Relaxed structures: R-3m Bi2Te2S(0001) on C2/m AlNbO4(001)

6 cells of Bi2Te2S(0001) on 4 of AlNbO4(001), with [1-210] along [130]; the film is strained by −0.5% and −3.0% in the plane and +2.0% along its normal. The learned potential PET-MAD placed the film on the substrate, for up to three pairs of terminations. DFT then relaxed up to 6 Å on each side of the interface, with the rest of the substrate held and the rest of the film rigid, and the same atoms of each slab alone.

The interface (24 Al, 36 Bi, 24 Nb, 96 O, 18 S and 36 Te atoms), relaxed in r2SCAN+rVV10:
234
Lattice="-5.6323 6.0536 0 -9.3872 -6.0536 0 0 0 61.44" pbc="T T F"
O -11.266 -4.011 6.721
O -7.511 -4.011 6.721
O -9.388 2.042 6.721
O -5.633 2.042 6.721
O -13.142 -1.78 6.854
O -9.387 -1.78 6.854
O -5.632 -1.78 6.854
O -7.51 4.274 6.854
O -11.264 -0.225 6.977
O -7.51 -0.225 6.977
O -3.755 -0.225 6.977
O -5.632 5.829 6.977
Al -11.264 -2.213 7.102
Al -7.509 -2.213 7.102
Al -3.754 -2.213 7.102
Al -5.632 3.841 7.102
Nb -13.143 0.303 7.368
Nb -9.388 0.303 7.368
Nb -5.633 0.303 7.368
Nb -1.878 0.303 7.368
O -11.266 -2.315 8.892
O -7.511 -2.315 8.892
O -3.756 -2.315 8.892
O -5.633 3.739 8.892
O -13.143 0.436 9.157
O -9.389 0.436 9.157
O -5.634 0.436 9.157
O -1.879 0.436 9.157
Nb -11.267 -2.171 10.674
Nb -7.513 -2.171 10.674
Nb -3.758 -2.171 10.674
Nb -5.635 3.883 10.674
O -13.144 -1.645 10.873
O -9.389 -1.645 10.873
O -5.634 -1.645 10.873
O -7.511 4.408 10.873
Al -13.142 0.291 11.007
Al -9.387 0.291 11.007
Al -5.632 0.291 11.007
Al -1.877 0.291 11.007
O -11.264 -0.053 11.231
O -7.509 -0.053 11.231
O -3.754 -0.053 11.231
O -5.632 6.001 11.231
O -11.266 -3.939 11.262
O -7.511 -3.939 11.262
O -9.388 2.115 11.262
O -5.633 2.115 11.262
O -11.265 -2.005 12.957
O -7.51 -2.005 12.957
O -3.755 -2.005 12.957
O -13.142 0.173 12.988
O -9.387 0.173 12.988
O -5.632 0.173 12.988
O -1.877 0.173 12.988
O -5.632 4.049 12.957
Al -11.265 -0.178 13.198
Al -7.51 -0.178 13.198
Al -3.755 -0.178 13.198
Al -5.632 5.876 13.198
O -9.387 -4.296 13.367
O -11.265 1.757 13.367
O -7.51 1.758 13.367
O -3.755 1.757 13.367
Nb -11.265 -3.77 13.573
Nb -7.51 -3.77 13.573
Nb -9.387 2.283 13.573
Nb -5.632 2.283 13.573
O -11.265 -0.332 15.025
O -7.51 -0.332 15.025
O -3.755 -0.332 15.025
O -5.632 5.721 15.025
O -11.265 -3.629 15.361
O -7.51 -3.629 15.361
O -9.387 2.424 15.361
O -5.632 2.424 15.361
Nb -11.265 -0.191 16.812
Nb -7.51 -0.191 16.812
Nb -3.755 -0.191 16.812
Nb -5.632 5.863 16.812
O -13.142 0.335 17.019
O -9.387 0.335 17.019
O -5.632 0.335 17.019
O -1.877 0.335 17.019
Al -11.265 -3.784 17.187
Al -7.51 -3.784 17.187
Al -9.387 2.27 17.187
Al -5.632 2.27 17.187
O -9.387 -4.134 17.397
O -11.265 -1.957 17.429
O -7.51 -1.957 17.429
O -3.755 -1.957 17.429
O -11.265 1.919 17.397
O -7.51 1.919 17.397
O -3.755 1.919 17.397
O -5.632 4.097 17.429
O -11.265 -0.021 19.117
O -7.509 -0.022 19.115
O -3.755 -0.02 19.111
O -5.633 6.035 19.114
O -11.264 -3.904 19.157
O -7.511 -3.904 19.157
O -9.389 2.148 19.156
O -5.632 2.148 19.157
Al -9.387 -4.251 19.384
Al -11.266 1.801 19.386
Al -7.51 1.8 19.381
Al -3.754 1.802 19.38
O -9.388 -2.317 19.519
O -5.632 -2.32 19.518
O -7.509 3.733 19.51
O -3.755 3.736 19.512
Nb -11.266 -1.791 19.72
Nb -7.51 -1.793 19.718
Nb -3.754 -1.792 19.708
Nb -5.633 4.262 19.71
O -9.379 -4.391 21.231
O -11.278 1.654 21.232
O -7.521 1.652 21.221
O -3.744 1.661 21.221
O -7.508 -1.655 21.5
O -11.273 -1.65 21.502
O -3.745 -1.647 21.488
O -5.635 4.413 21.49
Nb -9.388 -4.258 23.019
Nb -11.269 1.79 23.02
Nb -7.514 1.79 23.008
Nb -3.757 1.795 23.009
Al -11.268 -1.753 23.307
Al -7.511 -1.753 23.304
Al -3.758 -1.754 23.284
O -5.637 2.325 23.343
Al -5.638 4.3 23.287
O -11.268 -3.732 23.389
O -7.511 -3.733 23.419
O -9.39 2.323 23.373
O -9.386 -2.177 23.525
O -5.626 -2.181 23.518
O -7.512 3.871 23.538
O -3.763 3.875 23.543
O -3.771 0.053 23.649
O -9.405 -6.002 23.66
O -11.267 0.052 23.676
O -7.509 0.055 23.666
Te -10.797 -2.668 26.774
Te -6.727 -1.661 26.763
Te -2.631 -0.651 26.755
Te -13.586 0.355 26.754
Te -9.537 1.355 26.759
Te -5.469 2.366 26.77
Bi -8.453 -3.341 28.567
Bi -4.379 -2.329 28.556
Bi -11.291 -0.302 28.579
Bi -7.224 0.693 28.58
Bi -3.149 1.702 28.577
Bi -5.96 4.745 28.565
S -10.231 -5.017 30.339
S -13.035 -1.987 30.342
S -8.967 -0.972 30.343
S -4.912 0.036 30.337
S -11.796 2.057 30.33
S -7.73 3.064 30.326
Bi -10.722 -2.646 32.103
Bi -6.654 -1.637 32.103
Bi -2.587 -0.628 32.103
Bi -13.538 0.381 32.103
Bi -9.47 1.39 32.103
Bi -5.403 2.399 32.103
Te -8.408 -3.311 33.917
Te -4.34 -2.302 33.917
Te -11.224 -0.284 33.917
Te -7.157 0.725 33.917
Te -3.089 1.734 33.917
Te -5.905 4.761 33.917
Te -10.228 -5.011 37.162
Te -13.045 -1.984 37.162
Te -8.977 -0.976 37.162
Te -4.909 0.033 37.162
Te -11.793 2.051 37.162
Te -7.725 3.06 37.162
Bi -10.729 -2.65 38.975
Bi -6.661 -1.641 38.975
Bi -2.593 -0.632 38.975
Bi -13.545 0.377 38.975
Bi -9.477 1.386 38.975
Bi -5.409 2.395 38.975
S -8.432 -3.321 40.741
S -4.365 -2.312 40.741
S -11.249 -0.294 40.741
S -7.181 0.715 40.741
S -3.113 1.724 40.741
S -5.929 4.751 40.741
Bi -10.201 -5 42.504
Bi -13.017 -1.973 42.504
Bi -8.949 -0.964 42.504
Bi -4.881 0.045 42.504
Bi -11.765 2.062 42.504
Bi -7.697 3.071 42.504
Te -10.703 -2.638 44.317
Te -6.635 -1.629 44.317
Te -2.567 -0.62 44.317
Te -13.519 0.389 44.317
Te -9.451 1.398 44.317
Te -5.384 2.407 44.317
Te -8.455 -3.33 47.563
Te -4.387 -2.321 47.563
Te -11.271 -0.303 47.563
Te -7.204 0.706 47.563
Te -3.136 1.715 47.563
Te -5.952 4.742 47.563
Bi -10.207 -5.004 49.376
Bi -13.023 -1.977 49.376
Bi -8.956 -0.968 49.376
Bi -4.888 0.041 49.376
Bi -11.772 2.058 49.376
Bi -7.704 3.067 49.376
S -10.707 -2.64 51.133
S -6.639 -1.631 51.133
S -2.572 -0.622 51.133
S -13.523 0.387 51.133
S -9.456 1.395 51.133
S -5.388 2.404 51.133
Bi -8.395 -3.304 52.907
Bi -4.327 -2.296 52.907
Bi -11.211 -0.278 52.907
Bi -7.143 0.731 52.907
Bi -3.075 1.74 52.907
Bi -5.891 4.767 52.907
Te -10.145 -4.979 54.716
Te -12.961 -1.952 54.716
Te -8.893 -0.943 54.716
Te -4.825 0.066 54.716
Te -11.709 2.084 54.716
Te -7.642 3.093 54.716

The strained slab of R-3m Bi2Te2S(0001) alone (36 Bi, 18 S and 36 Te atoms), relaxed in r2SCAN+rVV10:
90
Lattice="-5.6323 6.0536 0 -9.3872 -6.0536 0 0 0 40.96" pbc="T T F"
Te -10.792 -2.668 6.503
Te -6.725 -1.659 6.503
Te -2.659 -0.651 6.502
Te -13.609 0.36 6.501
Te -9.543 1.368 6.504
Te -5.474 2.375 6.501
Bi -8.475 -3.33 8.313
Bi -4.408 -2.321 8.314
Bi -11.291 -0.303 8.313
Bi -7.223 0.706 8.313
Bi -3.156 1.714 8.312
Bi -5.971 4.741 8.31
S -10.23 -5.01 10.087
S -13.046 -1.983 10.088
S -8.978 -0.974 10.089
S -4.91 0.034 10.088
S -11.794 2.054 10.09
S -7.726 3.061 10.087
Bi -10.731 -2.65 11.847
Bi -6.663 -1.641 11.847
Bi -2.595 -0.632 11.847
Bi -13.547 0.377 11.847
Bi -9.479 1.386 11.847
Bi -5.411 2.395 11.847
Te -8.417 -3.315 13.66
Te -4.349 -2.306 13.66
Te -11.233 -0.288 13.66
Te -7.166 0.721 13.66
Te -3.098 1.73 13.66
Te -5.914 4.757 13.66
Te -10.237 -5.015 16.905
Te -13.053 -1.988 16.905
Te -8.986 -0.98 16.905
Te -4.918 0.029 16.905
Te -11.802 2.047 16.905
Te -7.734 3.056 16.905
Bi -10.737 -2.654 18.718
Bi -6.67 -1.645 18.718
Bi -2.602 -0.636 18.718
Bi -13.554 0.373 18.718
Bi -9.486 1.382 18.718
Bi -5.418 2.391 18.718
S -8.441 -3.325 20.484
S -4.373 -2.316 20.484
S -11.257 -0.298 20.484
S -7.19 0.711 20.484
S -3.122 1.72 20.484
S -5.938 4.747 20.484
Bi -10.209 -5.004 22.247
Bi -13.025 -1.977 22.247
Bi -8.958 -0.968 22.247
Bi -4.89 0.041 22.247
Bi -11.774 2.058 22.247
Bi -7.706 3.067 22.247
Te -10.712 -2.642 24.061
Te -6.644 -1.633 24.061
Te -2.576 -0.624 24.061
Te -13.528 0.385 24.061
Te -9.46 1.394 24.061
Te -5.392 2.403 24.061
Te -8.464 -3.334 27.306
Te -4.396 -2.325 27.306
Te -11.28 -0.307 27.306
Te -7.212 0.702 27.306
Te -3.145 1.711 27.306
Te -5.961 4.738 27.306
Bi -10.216 -5.008 29.119
Bi -13.032 -1.981 29.119
Bi -8.964 -0.972 29.119
Bi -4.897 0.037 29.119
Bi -11.78 2.054 29.119
Bi -7.713 3.063 29.119
S -10.716 -2.644 30.876
S -6.648 -1.635 30.876
S -2.58 -0.626 30.876
S -13.532 0.382 30.876
S -9.464 1.391 30.876
S -5.396 2.4 30.876
Bi -8.403 -3.308 32.65
Bi -4.335 -2.3 32.65
Bi -11.219 -0.282 32.65
Bi -7.152 0.727 32.65
Bi -3.084 1.736 32.65
Bi -5.9 4.763 32.65
Te -10.154 -4.983 34.459
Te -12.97 -1.956 34.459
Te -8.902 -0.947 34.459
Te -4.834 0.062 34.459
Te -11.718 2.08 34.459
Te -7.65 3.089 34.459
